Relaxed structures from a DFT study of H2 adsorbed on bare Si0.5Ge0.5(100), with buckled dimers (p(2×2))

They can include metastable forms and reference structures, such as a clean host or a free molecule. Learned potentials proposed many of the starting structures, and made any amorphous part.

A slab (Ge28H18Si28), relaxed in r2SCAN+rVV10 with the first 32 atoms held:
74
Lattice="11.0667 0 0 0 11.0667 0 0 0 27" pbc="T T F"
H 3.598 0.842 5.015
H 9.121 0.841 5.006
H 4.704 1.916 5.021
H 10.257 1.954 5.036
H 0.807 3.582 5.037
H 6.372 3.599 5.017
H 1.93 4.685 5.029
H 7.483 4.721 5.046
H 9.133 6.326 5.044
H 3.584 6.371 5
H 4.724 7.489 5.036
H 10.237 7.505 5.044
H 0.831 9.102 5.049
H 6.342 9.119 5.042
H 1.928 10.234 5.017
H 7.467 10.225 5.018
Ge 2.767 0 5.959
Ge 8.3 0 5.959
Si 0 2.767 5.959
Ge 5.533 2.767 5.959
Ge 2.767 5.533 5.959
Si 8.3 5.533 5.959
Si 0 8.3 5.959
Si 5.533 8.3 5.959
Si 1.383 1.383 7.343
Ge 6.917 1.383 7.343
Si 4.15 4.15 7.343
Ge 9.683 4.15 7.343
Si 1.383 6.917 7.343
Si 6.917 6.917 7.343
Ge 4.15 9.683 7.343
Ge 9.683 9.683 7.343
Si 2.71 2.83 8.671
Si 0.042 5.524 8.702
Ge 5.546 5.516 8.724
Ge 2.772 8.252 8.74
Si 8.242 8.327 8.686
Si 5.539 11.062 8.718
Ge 0.007 0.03 8.764
Ge 8.349 2.715 8.787
Ge 4.093 1.407 9.979
Ge 9.64 6.914 9.972
Si 1.417 9.675 10.047
Si 1.352 4.145 10.138
Si 6.954 4.135 10.058
Si 9.733 1.378 10.239
Ge 4.187 6.9 10.228
Ge 6.891 9.687 10.175
Ge 5.538 2.769 11.406
Si 8.276 5.542 11.353
Ge 11.054 8.313 11.389
Si 2.763 11.053 11.352
Si 0.043 2.765 11.576
Ge 2.734 5.49 11.623
Si 5.543 8.307 11.64
Ge 8.348 11.05 11.653
Si 1.485 1.329 12.838
Si 4.062 9.746 12.837
Ge 9.618 4.205 12.866
Si 7.02 6.882 12.858
Ge 6.992 1.525 13.031
Ge 4.069 3.985 13.044
Ge 1.461 7.08 13.016
Si 9.644 9.507 12.986
Si 4.864 0.708 13.64
Si 6.19 4.841 13.645
Si 0.649 10.358 13.604
Si 10.398 6.307 13.654
Ge 3.115 2.187 14.528
Ge 7.906 3.323 14.539
Ge 8.666 7.816 14.487
Ge 2.407 8.885 14.486
H 6.143 9.588 16.008
H 5.403 9.587 16.103

A slab (Ge28H18Si28), relaxed in r2SCAN+rVV10 with the first 32 atoms held:
74
Lattice="11.0667 0 0 0 11.0667 0 0 0 27" pbc="T T F"
H 3.598 0.842 5.015
H 9.121 0.841 5.006
H 4.704 1.916 5.021
H 10.257 1.954 5.036
H 0.807 3.582 5.037
H 6.372 3.599 5.017
H 1.93 4.685 5.029
H 7.483 4.721 5.046
H 9.133 6.326 5.044
H 3.584 6.371 5
H 4.724 7.489 5.036
H 10.237 7.505 5.044
H 0.831 9.102 5.049
H 6.342 9.119 5.042
H 1.928 10.234 5.017
H 7.467 10.225 5.018
Ge 2.767 0 5.959
Ge 8.3 0 5.959
Si 0 2.767 5.959
Ge 5.533 2.767 5.959
Ge 2.767 5.533 5.959
Si 8.3 5.533 5.959
Si 0 8.3 5.959
Si 5.533 8.3 5.959
Si 1.383 1.383 7.343
Ge 6.917 1.383 7.343
Si 4.15 4.15 7.343
Ge 9.683 4.15 7.343
Si 1.383 6.917 7.343
Si 6.917 6.917 7.343
Ge 4.15 9.683 7.343
Ge 9.683 9.683 7.343
Si 2.709 2.83 8.671
Si 0.041 5.525 8.702
Ge 5.546 5.516 8.724
Ge 2.772 8.253 8.74
Si 8.242 8.326 8.686
Si 5.539 11.063 8.717
Ge 0.008 0.03 8.765
Ge 8.35 2.715 8.787
Ge 4.093 1.406 9.979
Ge 9.64 6.915 9.974
Si 1.418 9.676 10.048
Si 1.349 4.146 10.138
Si 6.956 4.137 10.057
Si 9.733 1.378 10.24
Ge 4.185 6.901 10.228
Ge 6.889 9.687 10.175
Ge 5.537 2.771 11.404
Si 8.279 5.541 11.357
Ge 11.053 8.318 11.389
Si 2.765 11.054 11.354
Si 0.041 2.764 11.578
Ge 2.728 5.494 11.622
Si 5.54 8.308 11.639
Ge 8.347 11.049 11.653
Si 1.483 1.325 12.836
Si 4.06 9.741 12.845
Ge 9.618 4.202 12.875
Si 7.019 6.884 12.854
Ge 6.989 1.525 13.029
Ge 4.063 3.988 13.038
Ge 1.454 7.083 13.017
Si 9.642 9.507 12.989
Si 4.864 0.705 13.639
Si 6.181 4.845 13.639
Si 0.643 10.359 13.612
Si 10.39 6.309 13.661
Ge 3.117 2.186 14.519
Ge 7.894 3.328 14.534
Ge 8.656 7.82 14.491
Ge 2.4 8.885 14.495
H 10.57 1.919 16.034
H 0.248 1.965 16.029

A slab (Ge28H18Si28), relaxed in r2SCAN+rVV10 with the first 32 atoms held:
74
Lattice="11.0667 0 0 0 11.0667 0 0 0 27" pbc="T T F"
H 3.598 0.842 5.015
H 9.121 0.841 5.006
H 4.704 1.916 5.021
H 10.257 1.954 5.036
H 0.807 3.582 5.037
H 6.372 3.599 5.017
H 1.93 4.685 5.029
H 7.483 4.721 5.046
H 9.133 6.326 5.044
H 3.584 6.371 5
H 4.724 7.489 5.036
H 10.237 7.505 5.044
H 0.831 9.102 5.049
H 6.342 9.119 5.042
H 1.928 10.234 5.017
H 7.467 10.225 5.018
Ge 2.767 0 5.959
Ge 8.3 0 5.959
Si 0 2.767 5.959
Ge 5.533 2.767 5.959
Ge 2.767 5.533 5.959
Si 8.3 5.533 5.959
Si 0 8.3 5.959
Si 5.533 8.3 5.959
Si 1.383 1.383 7.343
Ge 6.917 1.383 7.343
Si 4.15 4.15 7.343
Ge 9.683 4.15 7.343
Si 1.383 6.917 7.343
Si 6.917 6.917 7.343
Ge 4.15 9.683 7.343
Ge 9.683 9.683 7.343
Si 2.71 2.829 8.671
Si 0.042 5.525 8.701
Ge 5.546 5.516 8.724
Ge 2.772 8.252 8.74
Si 8.241 8.327 8.685
Si 5.538 11.062 8.718
Ge 0.008 0.03 8.765
Ge 8.349 2.715 8.787
Ge 4.093 1.406 9.982
Ge 9.641 6.916 9.97
Si 1.419 9.677 10.047
Si 1.352 4.145 10.136
Si 6.955 4.137 10.056
Si 9.733 1.378 10.239
Ge 4.186 6.9 10.228
Ge 6.888 9.686 10.175
Ge 5.539 2.772 11.406
Si 8.279 5.542 11.351
Ge 11.054 8.317 11.386
Si 2.766 11.052 11.358
Si 0.042 2.765 11.575
Ge 2.731 5.491 11.622
Si 5.541 8.307 11.642
Ge 8.344 11.051 11.652
Si 1.483 1.329 12.838
Ge 9.616 4.202 12.867
Si 7.021 6.88 12.852
Si 4.062 9.74 12.85
Ge 6.989 1.524 13.033
Ge 4.066 3.987 13.043
Ge 1.454 7.079 13.012
Si 9.64 9.507 12.983
Si 4.862 0.705 13.645
Si 6.187 4.841 13.645
Si 0.642 10.36 13.602
Si 10.393 6.303 13.655
Ge 3.115 2.187 14.527
Ge 7.904 3.322 14.541
Ge 8.661 7.815 14.482
Ge 2.393 8.884 14.488
H 5.767 7.64 15.972
H 5.022 7.663 15.957

A slab (Ge28H18Si28), relaxed in r2SCAN+rVV10 with the first 32 atoms held:
74
Lattice="11.0667 0 0 0 11.0667 0 0 0 27" pbc="T T F"
H 3.598 0.842 5.015
H 9.121 0.841 5.006
H 4.704 1.916 5.021
H 10.257 1.954 5.036
H 0.807 3.582 5.037
H 6.372 3.599 5.017
H 1.93 4.685 5.029
H 7.483 4.721 5.046
H 9.133 6.326 5.044
H 3.584 6.371 5
H 4.724 7.489 5.036
H 10.237 7.505 5.044
H 0.831 9.102 5.049
H 6.342 9.119 5.042
H 1.928 10.234 5.017
H 7.467 10.225 5.018
Ge 2.767 0 5.959
Ge 8.3 0 5.959
Si 0 2.767 5.959
Ge 5.533 2.767 5.959
Ge 2.767 5.533 5.959
Si 8.3 5.533 5.959
Si 0 8.3 5.959
Si 5.533 8.3 5.959
Si 1.383 1.383 7.343
Ge 6.917 1.383 7.343
Si 4.15 4.15 7.343
Ge 9.683 4.15 7.343
Si 1.383 6.917 7.343
Si 6.917 6.917 7.343
Ge 4.15 9.683 7.343
Ge 9.683 9.683 7.343
Si 2.71 2.829 8.672
Si 0.042 5.525 8.701
Ge 5.545 5.516 8.724
Ge 2.772 8.253 8.74
Si 8.241 8.327 8.686
Si 5.538 11.063 8.718
Ge 0.008 0.03 8.765
Ge 8.35 2.715 8.787
Ge 4.093 1.407 9.982
Ge 9.642 6.916 9.971
Si 1.419 9.677 10.049
Si 1.351 4.145 10.137
Si 6.955 4.137 10.056
Si 9.733 1.378 10.24
Ge 4.185 6.901 10.228
Ge 6.888 9.687 10.175
Si 8.279 5.542 11.35
Ge 5.539 2.773 11.407
Ge 11.054 8.317 11.388
Si 2.766 11.052 11.358
Si 0.041 2.765 11.576
Ge 2.73 5.491 11.622
Si 5.541 8.307 11.641
Ge 8.345 11.051 11.653
Si 1.482 1.328 12.838
Si 7.02 6.878 12.849
Ge 9.615 4.204 12.866
Si 4.063 9.74 12.85
Ge 6.99 1.526 13.034
Ge 4.065 3.987 13.043
Ge 1.454 7.08 13.015
Si 9.639 9.507 12.986
Si 4.862 0.707 13.644
Si 6.186 4.841 13.644
Si 0.641 10.359 13.604
Si 10.393 6.304 13.656
Ge 3.114 2.187 14.526
Ge 7.905 3.324 14.542
Ge 8.657 7.814 14.482
Ge 2.394 8.884 14.491
H 4.982 7.301 16.005
H 5.726 7.322 16.046
